Relaxed structures from a DFT study of atomic Cl adsorbed on a free sheet of graphene

They can include metastable forms and reference structures, such as a clean host or a free molecule. Learned potentials proposed many of the starting structures, and made any amorphous part.

A slab (C50Cl, net moment 0.5 μB), relaxed in r2SCAN+rVV10 with the first atom held:
51
Lattice="12.2736 0 0 -6.1368 10.6293 0 0 0 17" pbc="T T F"
C 0 0 5.001
C 2.454 -0.001 5.022
C 4.91 -0.001 5.036
C 7.365 -0.001 5.032
C 9.82 0 5.013
C -0.001 1.417 4.994
C 2.453 1.417 5.02
C 4.91 1.417 5.036
C 7.366 1.417 5.029
C 9.821 1.417 5.003
C -1.227 2.124 4.992
C 1.227 2.126 5.006
C 3.682 2.125 5.03
C 6.138 2.125 5.034
C 8.593 2.126 5.015
C -1.227 3.542 5.003
C 1.227 3.543 5.006
C 3.682 3.542 5.03
C 6.138 3.542 5.033
C 8.593 3.543 5.011
C -2.455 4.251 5.001
C 0.001 4.251 5
C 2.454 4.25 5.022
C 4.91 4.25 5.035
C 7.366 4.25 5.024
C -2.454 5.666 5.011
C 0.001 5.666 5.012
C 2.455 5.668 5.028
C 4.91 5.668 5.034
C 7.365 5.668 5.027
C -3.681 6.376 5.022
C -1.227 6.375 5.019
C 1.227 6.376 5.024
C 3.682 6.376 5.033
C 6.137 6.376 5.031
C -3.681 7.793 5.026
C -1.227 7.792 5.03
C 1.228 7.793 5.032
C 3.683 7.794 5.03
C 6.137 7.794 5.026
C -4.909 8.502 5.023
C -2.454 8.502 5.03
C 0 8.502 5.034
C 2.455 8.502 5.031
C 4.91 8.503 5.023
C -4.909 9.92 5.014
C -2.455 9.919 5.032
C 0.001 9.919 5.037
C 2.456 9.92 5.027
C 4.91 9.92 5.011
Cl -1.21 3.523 7.904
